Relaxed structures: MgPd on amorphous SiO2

The learned potential PET-MAD made the oxide and the electrode by melting and quenching. DFT then relaxed the atoms toward forces of 0.1 eV/Å.

A periodic stack of oxide and electrode (Mg32O68Pd32Si34), relaxed in r2SCAN:
166
Lattice="10.5 0 0 0 10.5 0 0 0 25.6838" pbc="T T T"
Si 5.391 1.321 0.086
O 4.001 2.115 0.146
Si 2.177 7.424 0.219
O 5.043 10.231 0.179
O 1.736 5.861 0.3
O 8.22 3.56 0.414
O 6.347 7.965 0.396
O 8.704 9.194 0.625
Si 4.902 8.687 0.673
Si 2.746 2.722 0.934
O 6.487 1.697 1.212
Si 7.661 8.172 1.327
O 1.712 8.335 1.465
Si 7.85 2.498 1.623
O 8.477 6.792 1.692
O 9.09 1.452 1.843
O 2.01 1.558 1.76
O 3.308 3.844 1.952
O 4.583 8.687 2.256
O 7.117 8.629 2.775
O 10.488 9.674 2.786
O 7.492 3.273 3.011
Si 1.478 8.986 2.95
Si 9.707 0.592 3.115
Si 8.64 6.501 3.268
Si 1.921 1.315 3.363
Si 5.641 8.948 3.462
O 2.373 10.248 3.51
Si 3.523 3.818 3.561
O 0.376 1.49 3.817
O 9.587 5.225 3.784
O 5.817 10.498 3.817
O 5.079 3.731 3.925
O 1.905 7.756 3.945
O 8.486 0.359 4.091
O 2.802 2.453 4.112
O 2.886 5.209 4.081
O 7.232 6.334 4.071
O 9.543 7.534 4.218
Si 6.565 3.28 4.368
O 5.147 8.096 4.72
Si 7.052 0.375 4.846
Si 2.37 6.509 4.881
Si 10.004 6.196 5.072
O 6.659 1.907 5.171
O 7.04 4.28 5.548
Si 7.255 5.854 5.632
O 0.975 6.079 5.651
O 3.417 6.846 6.076
O 7.107 9.901 6.068
O 8.835 6.022 6.252
Si 4.878 7.786 6.338
O 6.183 6.612 6.567
Mg 6.481 10.28 7.79
Mg 2.787 6.671 8.201
Mg 2.348 10.405 8.155
Mg 9.554 5.796 8.317
Mg 0.061 2.366 8.379
Pd 4.506 8.769 8.412
Mg 6.156 6.707 8.891
Mg 9.167 9.143 8.914
Pd 8.185 1.296 9.132
Mg 6.347 3.322 9.231
Pd 3.979 4.476 9.159
Pd 1.267 4.539 9.324
Pd 0.621 7.47 9.514
Pd 2.542 2.069 9.684
Pd 8.903 3.89 9.905
Pd 0.366 0.312 10.048
Pd 6.881 9.216 10.199
Mg 4.868 0.584 10.296
Pd 2.623 9.087 10.349
Pd 8.416 6.935 10.631
Pd 2.837 6.304 11.02
Pd 5.643 5.322 11.163
Mg 0.184 5.629 11.4
Mg 4.845 8.124 11.387
Mg 8.412 0.581 11.482
Mg 0.428 2.639 11.469
Mg 3.517 3.65 11.668
Pd 6.244 2.466 11.77
Mg 0.098 8.73 11.799
Mg 2.363 0.473 12.167
Mg 7.952 4.689 12.207
Pd 6.041 10.296 12.718
Pd 2.572 8.28 13.01
Pd 6.635 7.159 13.166
Pd 10.418 0.66 13.299
Pd 8.453 9.218 13.326
Mg 4.183 6.108 13.437
Pd 9.434 6.691 13.464
Pd 9.962 3.761 13.689
Mg 4.622 1.808 13.835
Pd 2.069 2.674 13.875
Pd 5.975 4.197 13.892
Mg 7.789 1.761 14.081
Mg 1.356 5.664 14.182
Mg 4.911 8.885 14.691
Pd 2.724 0.003 14.795
Mg 0.497 8.815 14.771
Mg 8.159 5.157 15.191
Pd 3.563 4.426 15.491
Pd 2.868 7.363 15.576
Pd 5.619 6.339 15.681
Mg 7.729 8.029 15.663
Pd 5.93 0.679 15.811
Mg 0.449 1.329 15.781
Pd 8.881 10.334 15.817
Pd 0.865 3.851 16.152
Pd 8.7 2.848 16.337
Pd 10.343 6.657 16.255
Mg 6.001 3.404 16.443
Mg 3.273 2.001 16.481
Mg 2.135 5.703 17.397
Mg 7.708 0.927 17.745
Mg 10.019 8.769 17.73
Mg 9.61 4.749 17.922
O 3.22 9.728 19.528
O 3.261 2.061 19.66
O 4.544 4.571 19.663
O 7.729 0.447 19.817
O 4.877 7.351 19.809
O 9.838 9.175 19.966
Si 2.862 0.631 20.325
O 5.72 2.296 20.312
Si 4.396 8.849 20.265
O 5.517 10.05 20.35
Si 4.303 3.114 20.374
O 1.252 0.581 20.488
Si 4.832 5.901 20.601
Si 6.366 0.888 20.688
Si 8.492 9.813 20.746
Si 0.302 9.967 21.123
O 7.457 8.792 21.447
O 6.163 5.504 21.508
O 3.57 5.943 21.637
O 9.466 0.1 21.813
O 3.603 0.628 21.801
O 3.855 8.586 21.778
O 3.766 3.397 21.889
O 7.033 1.056 22.152
O 1.031 9.019 22.187
Si 3.527 4.765 22.763
Si 3.976 9.855 22.776
Si 6.798 8.682 22.971
Si 6.22 5.685 23.162
O 6.114 7.284 23.273
O 5.546 9.735 23.252
O 8.34 2.959 23.495
Si 7.413 1.645 23.621
O 2.129 4.816 23.557
O 4.849 4.984 23.716
O 8.143 8.798 23.847
Si 1.311 9.21 23.786
O 2.795 9.903 23.898
O 7.521 5.249 24.036
O 5.986 1.838 24.345
O 1.415 7.797 24.514
O 0.049 9.958 24.477
O 8.26 0.703 24.617
Si 8.586 4.131 24.61
O 10.128 4.694 24.611
Si 8.969 9.787 24.827
Si 1.241 4.709 24.928
O 1.648 3.304 25.595
O 3.759 7.766 25.662

A periodic stack of oxide and electrode (Mg32O68Pd32Si34), relaxed in r2SCAN:
166
Lattice="10.5 0 0 0 10.5 0 0 0 26.5317" pbc="T T T"
O 3.87 0.25 0.148
O 1.608 6.051 0.209
O 2.996 3.777 0.547
O 5.505 8.768 0.929
Si 6.924 8.017 1.03
O 10.311 7.803 1.205
O 8.08 9.078 1.386
Si 4.492 9.939 1.374
Si 0.745 6.518 1.507
O 1.915 1.594 1.847
O 10.344 5.225 1.931
Si 2.764 2.999 1.974
O 3.236 9.151 2.04
O 10.262 10.395 1.962
Si 9.539 8.95 2.072
O 6.8 6.87 2.213
O 5.303 0.492 2.288
Si 0.553 1.136 2.648
O 10.192 2.54 2.729
O 1.715 7.041 2.713
O 4.14 2.733 2.757
O 1.882 3.976 2.91
Si 0.267 4.053 2.987
O 4.269 6.85 2.967
Si 3.025 7.907 3.052
Si 5.767 7.214 3.412
Si 4.968 1.534 3.48
O 9.329 8.435 3.599
O 5.954 8.808 3.792
O 0.934 0.556 4.115
O 6.27 2.207 4.161
O 10.384 4.587 4.431
O 4.073 0.685 4.548
O 3.014 8.591 4.516
O 7.777 4.421 4.882
O 5.995 6.83 5.045
Si 9.207 8.258 5.212
Si 6.992 3.021 5.389
Si 9.208 5.003 5.436
Si 6.192 8.518 5.406
Si 3.586 9.869 5.362
O 9.272 6.649 5.564
Si 0.759 0.124 5.678
O 7.739 8.789 5.767
O 10.351 9.248 5.828
O 8.15 2.051 5.987
O 4.95 9.285 6.148
O 2.281 10.304 6.238
O 0.119 1.391 6.435
O 5.927 3.518 6.478
Mg 5.71 5.542 6.684
O 9.58 4.105 6.78
Si 9.38 2.313 7.086
Mg 1.992 6.657 8.262
Mg 5.82 3.385 8.508
Mg 9.411 4.876 8.639
Pd 4.305 5.54 8.889
Pd 6.961 6.013 8.998
Mg 5.077 8.024 9.273
Mg 8.554 8.08 9.63
Mg 9.588 1.833 9.77
Mg 2.309 4.059 9.9
Pd 0.175 6.442 10.188
Pd 6.489 10.072 10.559
Mg 4.12 1.001 10.709
Pd 2.821 6.777 10.738
Mg 1.163 8.936 10.701
Pd 4.78 3.553 10.93
Pd 10.454 3.878 11.136
Pd 9.174 10.175 11.105
Mg 8.051 5.245 11.231
Mg 6.957 1.996 11.341
Pd 6.637 7.556 11.431
Pd 4.033 9 11.524
Mg 4.838 5.87 12.44
Pd 9.555 7.663 12.399
Pd 2.467 4.514 12.478
Pd 9.217 2.006 12.725
Pd 5.399 0.475 13.052
Mg 1.566 6.915 13.057
Pd 6.832 3.887 13.179
Mg 7.549 9.349 13.286
Mg 10.498 10.165 13.338
Mg 1.233 2.525 13.564
Mg 9.699 4.648 13.621
Mg 4.369 3 13.672
Pd 7.488 6.393 13.757
Mg 3.105 9.915 13.85
Pd 5.181 8.106 13.885
Mg 7.16 1.771 14.605
Pd 1.529 4.955 15.09
Pd 1.215 8.575 15.064
Pd 5.157 5.303 15.174
Mg 9.562 7.245 15.188
Pd 1.282 0.756 15.5
Pd 4.141 1.074 15.511
Pd 9.688 2.605 15.476
Pd 9.07 10.373 15.52
Mg 3.471 7.298 15.741
Pd 6.307 10.065 15.744
Mg 7.703 4.516 15.905
Mg 6.736 7.452 15.957
Mg 2.768 2.938 16.463
Pd 5.633 3.017 16.79
Pd 2.836 9.592 17.04
Pd 0.982 6.737 17.145
Mg 0.011 4.299 17.343
Mg 7.971 1.486 17.361
Pd 3.33 5.288 17.376
Mg 0.071 9.225 17.47
Pd 8.697 6.504 17.565
Pd 7.858 9.136 17.727
Pd 5.139 8.251 17.761
Mg 5.103 0.421 18.055
Mg 5.833 5.578 18.144
Mg 2.842 7.547 18.729
O 0.29 3.339 19.291
O 2.62 2.228 20.01
O 5.032 0.918 20.22
O 6.24 5.594 20.215
Si 1.037 2.217 20.318
O 0.466 0.704 20.435
O 0.194 8.444 20.522
Si 10.365 4.277 20.635
O 8.75 4.288 20.684
Si 4.03 2.172 20.763
O 4.789 3.562 20.916
Si 7.697 5.462 21.047
O 0.411 5.769 20.966
O 8.518 6.845 21.106
Si 10.114 7.139 21.327
Si 0.323 9.865 21.351
Si 5.411 4.907 21.527
O 0.632 3.182 21.594
Si 4.967 0.241 21.758
O 4.238 9.308 21.891
O 3.904 1.432 22.223
O 9.438 9.886 22.227
O 1.637 9.714 22.295
O 6.839 4.9 22.355
O 4.279 5.608 22.409
O 6.33 0.338 22.619
O 10.239 7.541 22.925
Si 2.986 9.115 22.945
O 2.874 7.555 23.352
Si 9.275 8.766 23.431
O 7.826 8.065 23.623
O 0.041 1.652 23.765
Si 3.953 6.419 23.786
Si 6.462 0.516 24.248
O 5.332 7.142 24.257
O 3.378 9.923 24.273
O 7.927 1.13 24.613
O 5.171 1.375 24.745
Si 6.625 7.999 24.714
O 9.671 9.674 24.734
Si 9.524 0.815 24.79
O 3.325 5.405 24.897
O 6.265 9.564 24.938
O 2.462 1.719 25.045
Si 0.939 2.249 25.039
Si 3.72 0.722 25.164
O 1.117 3.855 25.258
Si 2.276 4.771 25.989
O 10.339 1.503 26.071
O 7.175 7.362 26.103

A periodic stack of oxide and electrode (Mg32O68Pd32Si34), relaxed in r2SCAN:
166
Lattice="10.5 0 0 0 10.5 0 0 0 26.9857" pbc="T T T"
Si 1.126 8.95 0.044
O 0.347 1.555 0.089
Si 2.632 4.691 0.137
O 0.504 7.484 0.154
Si 10.418 6.039 0.525
O 1.107 4.941 0.646
O 3.403 3.767 1.241
Si 3.422 2.133 1.324
O 6.029 7.579 1.352
O 0.908 9.844 1.384
Si 0.678 0.954 1.572
O 9.542 6.265 1.852
O 4.663 1.479 2.11
O 2.054 1.651 2.06
O 6.53 10.069 2.335
O 9.955 1.229 2.605
Si 6.434 8.456 2.662
Si 5.787 0.83 3.068
O 7.918 7.959 3.177
Si 9.087 6.814 3.298
O 6.689 2.092 3.568
O 5.16 8.258 3.699
O 8.392 5.568 4.049
Si 9.894 1.747 4.149
O 2.794 9.893 4.108
O 9.938 3.374 4.16
O 10.462 7.158 4.152
O 5.212 0.151 4.439
O 4.202 3.823 4.483
Si 4.268 9.316 4.584
O 0.757 1.183 4.77
O 2.105 5.501 4.926
O 8.559 1.331 5.031
Si 9.123 4.5 5.006
Si 7.214 2.317 5.108
Si 2.092 0.423 5.198
Si 0.807 6.402 5.368
Si 3.586 5.033 5.461
O 3.231 1.503 5.603
Si 4.272 2.71 5.699
O 7.869 3.705 5.685
O 10.184 5.32 5.945
O 5.821 2.234 6.004
O 4.527 6.157 5.977
O 3.916 8.756 6.093
O 1.384 7.481 6.432
O 1.653 10.055 6.473
O 3.542 3.825 6.722
Si 2.385 8.708 7.057
Mg 4.931 7.349 7.419
Mg 3.395 4.051 8.664
Mg 5.89 0.641 9.074
Mg 7.789 3.606 9.144
Mg 8.102 8.691 9.075
Pd 3.002 8.877 9.262
Mg 0.523 2.466 9.37
Pd 3.044 1.401 9.54
Pd 6.213 5.93 9.541
Mg 0.95 7.245 9.458
Pd 8.738 0.848 9.727
Pd 5.622 8.528 9.713
Pd 8.999 6.029 9.756
Mg 0.763 10.147 9.792
Pd 3.552 6.263 10.023
Pd 5.279 3.142 10.181
Pd 1.12 4.843 10.278
Pd 9.597 8.436 11.25
Pd 9.607 3.042 11.386
Mg 7.162 2.024 11.521
Mg 4.153 0.378 11.639
Mg 2.909 3.39 11.566
Pd 7.348 4.65 11.625
Mg 7.197 7.328 11.709
Pd 6.85 9.972 11.712
Pd 1.404 1.267 12.008
Pd 1.761 8.999 12.01
Pd 4.362 8.137 12.089
Mg 4.986 5.425 12.186
Mg 9.721 5.611 12.17
Mg 2.17 6.368 12.316
Mg 9.44 0.318 12.385
Pd 5.208 2.841 13.084
Mg 0.168 2.877 13.807
Pd 8.045 3.245 13.808
Mg 10.465 8.044 13.851
Pd 7.992 8.846 14.034
Mg 6.849 0.812 14.101
Pd 4.371 10.194 14.143
Pd 7.873 6.032 14.164
Pd 3.322 4.992 14.344
Mg 1.702 10.381 14.294
Mg 3.048 2.361 14.361
Pd 0.541 5.542 14.359
Mg 5.502 7.681 14.361
Pd 2.738 7.854 14.474
Mg 5.975 4.349 15.192
Pd 5.116 1.792 15.936
Mg 9.177 4.503 16.107
Pd 8.04 1.932 16.227
Pd 1.28 3.617 16.181
Pd 6.38 9.82 16.179
Pd 9.591 7.21 16.281
Mg 1.781 6.349 16.52
Pd 4.539 6.37 16.468
Pd 1.093 9.07 16.528
Pd 2.417 1.087 16.558
Mg 3.827 9.178 16.649
Mg 8.939 9.92 16.815
Mg 7.069 7.268 16.857
Mg 3.696 3.709 17.118
Mg 10.489 1.956 17.706
Mg 6.32 1.374 18.149
Mg 10.444 8.014 18.667
Si 9.293 0.27 19.742
O 10.107 1.864 19.85
O 6.12 1.623 19.986
O 10.443 9.593 20.35
O 0.265 7.066 20.57
O 0.664 4.26 20.696
O 8.222 0.37 20.989
Si 10.4 2.843 21.125
Si 6.614 0.731 21.177
O 5.783 9.791 21.229
Si 0.686 5.704 21.456
Si 0.027 8.463 21.517
O 9.09 3.335 21.994
O 2.125 6.081 22.114
O 0.807 1.982 22.17
O 3.96 8.023 22.24
O 9.102 8.368 22.223
O 1.312 8.51 22.506
Si 5.254 8.971 22.513
O 10.02 5.69 22.583
O 6.405 1.384 22.682
Si 2.562 7.484 22.853
O 6.517 8.042 23.007
Si 9.413 4.337 23.256
Si 8.056 8.331 23.449
O 4.784 10.073 23.627
Si 0.676 2.171 23.781
Si 5.509 1.004 23.972
O 0.188 3.698 24.046
O 8.179 4.682 24.239
O 8.091 9.764 24.182
O 4.512 2.216 24.374
O 10.031 1.264 24.458
O 2.031 1.741 24.5
O 8.57 7.225 24.491
O 2.716 7.266 24.45
Si 8.252 5.898 25.34
O 6.318 0.739 25.357
Si 3.239 2.374 25.354
Si 7.503 10.197 25.633
O 2.812 3.9 25.707
O 4.935 7.78 25.831
O 0.396 9.728 25.815
Si 10.119 0.644 25.939
Si 3.368 7.466 25.931
O 6.933 6.18 26.235
O 9.468 5.53 26.317
O 7.167 8.857 26.446
O 8.626 0.448 26.495
Si 6.25 7.573 26.735
O 2.685 8.731 26.674
O 3.459 1.598 26.765
O 3.259 6.151 26.866

A periodic stack of oxide and electrode (Mg32O68Pd32Si34), relaxed in r2SCAN:
166
Lattice="10.5 0 0 0 10.5 0 0 0 25.7781" pbc="T T T"
Si 7.139 4.013 0.028
O 5.877 5.014 0.046
Si 4.376 5.479 0.427
O 10.34 2.771 0.522
O 8.488 4.746 0.519
O 2.402 2.137 0.769
O 8.636 9.739 0.795
O 6.943 2.75 1.026
O 0.472 5.282 1.048
Si 9.821 4.154 1.208
O 4.328 6.901 1.223
Si 3.221 8.093 1.193
O 3.735 4.347 1.367
O 1.791 7.481 1.566
O 9.675 7.522 1.678
Si 3.349 2.861 1.861
Si 0.502 6.634 1.941
O 4.685 1.95 1.954
Si 9.115 8.958 2.136
O 3.512 9.247 2.264
Si 6.194 2.318 2.393
O 9.535 4.01 2.804
O 7.774 8.812 3.04
O 10.257 9.669 3.041
O 7.028 1.138 3.166
O 2.568 3.042 3.244
O 6.938 6.286 3.442
O 6.069 3.532 3.484
O 0.455 6.159 3.494
Si 6.771 7.865 3.826
Si 3.961 9.348 3.799
O 0.56 1.49 3.85
O 5.314 8.457 3.908
O 4.246 0.414 4.106
Si 10.161 4.855 4.058
Si 10.46 0.098 4.377
Si 1.582 2.618 4.461
Si 7.527 0.988 4.733
O 0.663 3.919 4.87
O 2.919 8.81 4.895
O 8.928 0.253 4.953
O 8.957 5.369 5.023
Si 7.454 5.899 4.965
Si 6.25 3.368 5.095
O 7.608 2.501 5.323
O 7.29 7.518 5.42
O 6.338 0.197 5.584
Si 4.759 0.87 5.575
O 0.838 10.048 5.637
O 5.041 2.473 5.709
O 6.452 4.861 5.703
O 2.327 2.151 5.756
Si 2.347 9.459 6.335
O 3.814 0.096 6.632
Mg 6.757 8.802 6.997
Mg 1.741 2.642 7.493
Mg 10.316 10.344 7.965
Mg 2.845 6.039 8.079
Pd 2.001 8.667 8.427
Pd 4.826 7.764 8.452
Mg 4.197 10.359 8.705
Pd 10.005 2.486 9.056
Mg 6.353 5.735 9.177
Pd 6.943 9.795 9.285
Pd 1.802 0.927 9.529
Mg 7.465 1.892 9.509
Pd 1.706 4.109 9.581
Mg 4.064 3.025 10.011
Mg 8.865 8.109 9.957
Pd 1.433 6.732 10.204
Pd 9.495 0.175 10.41
Pd 4.083 5.743 10.409
Mg 9.473 4.783 10.461
Mg 5.403 8.301 10.925
Pd 5.436 0.88 11.054
Pd 6.374 3.86 11.163
Mg 1.064 9.119 11.241
Mg 0.672 2.439 11.383
Pd 7.359 6.492 11.543
Mg 2.942 0.813 11.901
Pd 8.701 2.47 11.905
Pd 10.021 6.85 12.049
Mg 2.197 4.953 12.134
Pd 7.531 9.688 12.061
Pd 3.145 7.576 12.363
Pd 4.208 2.908 12.831
Mg 5.024 5.478 12.943
Mg 9.883 0.345 13.245
Mg 6.662 1.794 13.299
Pd 10.457 4.397 13.276
Mg 7.886 4.62 13.394
Mg 4.84 9.958 13.416
Pd 6.047 7.787 13.58
Pd 1.966 9.786 13.731
Pd 1.556 2.26 13.885
Mg 8.579 7.698 14.027
Mg 1.024 7.003 14.242
Pd 2.956 4.672 14.679
Pd 7.705 10.18 14.756
Pd 8.954 2.506 14.946
Mg 3.786 7.535 14.927
Pd 5.819 3.785 15.116
Mg 3.752 1.673 15.311
Pd 10.284 9.178 15.437
Mg 0.608 4.31 15.911
Pd 5.366 9.646 15.993
Mg 0.783 1.046 16.075
Pd 6.125 6.634 16.069
Mg 6.758 1.563 16.408
Pd 2.585 9.535 16.367
Mg 7.962 4.68 16.504
Pd 9.758 6.657 16.463
Pd 2.071 6.676 16.72
Mg 4.255 4.979 16.917
Mg 7.781 8.535 16.936
Pd 8.995 0.398 17.111
Mg 4.273 8.028 17.765
Mg 0.483 8.745 17.938
O 4.577 4.05 18.729
O 7.201 3.311 19.619
O 2.313 2.268 19.747
O 10.044 3.336 19.759
Si 3.405 3.521 19.839
Si 5.788 4.087 19.938
O 2.141 4.576 20.035
O 10.202 9.127 20.05
O 8.745 1.111 20.129
Si 8.601 2.729 20.297
Si 1.095 3.3 20.297
O 6.1 5.599 20.436
O 8.338 7.011 20.481
O 4.654 3.38 20.933
Si 9.549 10.462 20.913
Si 9.363 8.09 21.089
Si 7.092 6.458 21.393
O 8.593 9.408 21.735
O 8.379 3.025 21.87
O 0.939 3.061 21.894
O 0.103 0.595 21.967
O 6.479 7.775 22.106
O 10.256 7.363 22.22
O 7.628 5.48 22.551
O 1.896 5.275 22.676
Si 0.899 4.09 23.123
Si 8.328 4.118 23.06
O 3.043 7.548 23.14
O 4.737 9.562 23.218
O 9.857 4.472 23.449
Si 6.098 8.626 23.431
Si 0.267 0.238 23.556
O 0.893 9.256 23.63
Si 0.103 7.846 23.745
Si 2.395 6.25 23.843
Si 3.934 8.459 24.126
O 9.317 0.266 24.262
O 7.458 3.527 24.284
O 7.121 9.499 24.288
O 1.175 1.171 24.471
O 1.557 3.621 24.511
O 1.012 6.782 24.529
O 5.323 7.614 24.463
O 9.254 8.105 24.583
O 3.426 5.627 24.898
Si 8.567 9.528 24.971
Si 1.222 2.406 25.51
O 3.181 8.804 25.506

A periodic stack of oxide and electrode (Mg32O68Pd32Si34), relaxed in r2SCAN:
166
Lattice="10.5 0 0 0 10.5 0 0 0 26.1415" pbc="T T T"
O 5.951 4.504 0.025
Si 0.909 5.976 0.047
O 7.684 9.419 0.425
O 1.409 1.749 0.499
O 4.866 7.723 0.459
Si 0.507 3.112 0.602
O 1.158 4.565 0.811
O 1.019 9.653 0.878
O 0.453 7.08 1.143
Si 5.891 5.049 1.527
O 7.154 6.127 1.734
O 9.944 2.979 1.83
O 4.397 5.629 1.831
Si 4.173 7.248 1.821
Si 1.169 8.353 1.836
O 2.705 7.866 2.045
Si 7.812 9.795 1.952
O 9.21 0.009 2.331
O 6.481 0.152 2.36
O 6.442 4.196 2.854
O 7.716 8.488 2.91
O 5.059 7.8 3.049
Si 7.544 5.405 3.182
O 0.447 8.759 3.242
Si 9.831 3.473 3.373
O 9.067 4.928 3.415
Si 10.218 10.182 3.586
O 0.904 0.794 3.716
Si 6.481 7.905 3.764
Si 6.085 0.357 3.899
O 4.608 0.954 4.073
O 0.818 3.392 4.078
O 8.92 2.501 4.245
O 7.043 6.483 4.331
O 6.081 9.266 4.718
O 7.161 1.05 4.767
Si 1.103 1.954 4.843
O 9.335 10.321 4.943
Si 8.704 1.325 5.384
O 2.587 1.86 5.512
Si 4.026 1.112 5.606
O 0.008 1.762 6.05
O 3.956 10.057 6.134
Si 5.343 9.208 6.342
O 5.134 1.859 6.51
O 5.271 7.675 6.569
Pd 10.163 4.84 6.78
O 8.006 1.712 6.871
O 6.347 10.13 7.215
Si 6.384 1.288 7.514
Mg 0.768 2.593 7.762
Mg 5.441 6.202 7.754
Mg 8.146 3.48 7.927
Mg 1.871 5.555 7.96
Mg 9.038 6.627 8.232
Pd 6.12 2.39 9.512
Pd 2.624 3.517 9.531
Pd 10.234 4.414 9.468
Pd 7.126 5.297 9.534
Pd 3.658 6.363 9.686
Pd 0.797 7.217 9.722
Mg 3.836 1.284 10.644
Mg 7.011 0.252 10.713
Mg 6.037 7.465 10.704
Mg 0.704 2.24 10.825
Mg 10.239 9.469 10.769
Mg 8.178 3.229 10.931
Mg 4.894 4.375 10.88
Mg 9.161 6.405 11.114
Mg 2.849 8.489 11.056
Mg 1.799 5.378 11.395
Pd 5.109 9.571 12.24
Pd 1.635 0.179 12.28
Pd 8.176 8.721 12.3
Pd 9.185 1.095 12.353
Pd 5.843 2.25 12.39
Pd 7.024 5.319 12.396
Pd 2.813 3.072 12.453
Pd 10.145 4.197 12.483
Pd 4.14 6.465 12.52
Pd 0.632 7.637 12.629
Mg 6.253 7.557 13.681
Mg 7.064 0.205 13.834
Pd 2.87 8.676 13.781
Mg 3.82 0.951 13.856
Mg 7.977 3.217 13.902
Mg 0.717 2.16 13.959
Mg 4.755 4.23 14.024
Mg 9.268 6.256 14.072
Mg 10.212 9.737 14.1
Pd 1.845 5.307 14.175
Pd 6.971 5.457 15.244
Pd 5.13 9.51 15.154
Mg 3.953 6.789 15.294
Pd 8.04 8.51 15.328
Pd 5.902 2.17 15.42
Pd 8.877 1.287 15.521
Pd 2.762 2.859 15.49
Pd 10.052 3.929 15.518
Mg 1.147 7.619 15.63
Pd 2.237 10.273 15.906
Pd 9.444 6.529 16.601
Pd 4.716 4.6 16.662
Mg 1.645 4.877 16.846
Pd 10.132 9.535 16.783
Mg 7.699 3.537 16.938
Mg 0.63 1.637 17.009
Mg 7.045 10.409 16.958
Mg 4.114 1.209 17.094
Mg 6.42 7.171 17.126
Pd 4.64 9.075 17.619
Pd 3.181 6.734 17.794
Mg 1.943 8.98 18.266
O 0.563 5.013 18.647
O 8.429 3.972 18.794
O 0.541 2.525 19.095
Si 10.086 3.856 19.18
Si 1.687 6.073 19.501
O 2.383 8.713 20.119
O 8.283 6.184 20.334
O 2.078 0.741 20.359
Si 8.126 4.575 20.368
O 2.58 5.026 20.445
O 0.509 6.625 20.548
O 9.306 8.605 20.526
Si 0.933 1.841 20.57
O 10.021 1.02 20.75
O 9.623 4.004 20.78
Si 9.534 7.054 21
O 6.8 4.014 21.065
Si 2.085 9.811 21.186
Si 9.677 10.002 21.291
O 1.588 2.927 21.615
Si 2.744 4.112 21.75
O 4.263 3.446 21.828
O 0.612 9.659 21.97
O 8.25 10.268 22.002
Si 5.842 3.281 22.197
O 6.391 1.734 22.314
O 3.061 9.982 22.473
O 9.358 6.723 22.59
Si 7.651 0.919 22.945
O 2.519 5.089 23.059
O 8.872 1.943 23.331
O 2.029 7.818 23.54
O 6.105 3.96 23.629
Si 2.543 9.356 23.868
Si 2.771 6.415 23.958
O 4.36 6.741 24.085
Si 9.075 6.636 24.177
O 7.335 0.119 24.32
O 6.318 8.293 24.546
O 7.879 5.586 24.575
O 8.831 8.195 24.605
O 1.504 10.365 24.608
O 3.829 9.236 24.84
Si 9.16 2.174 24.909
Si 6.99 4.27 24.94
O 10.346 6.049 24.983
Si 4.835 7.986 25.017
Si 7.587 9.159 24.993
O 10.325 3.229 25.265
O 7.811 2.939 25.425
O 2.352 6.224 25.518
O 9.736 0.781 25.6
Si 0.801 0.369 25.976
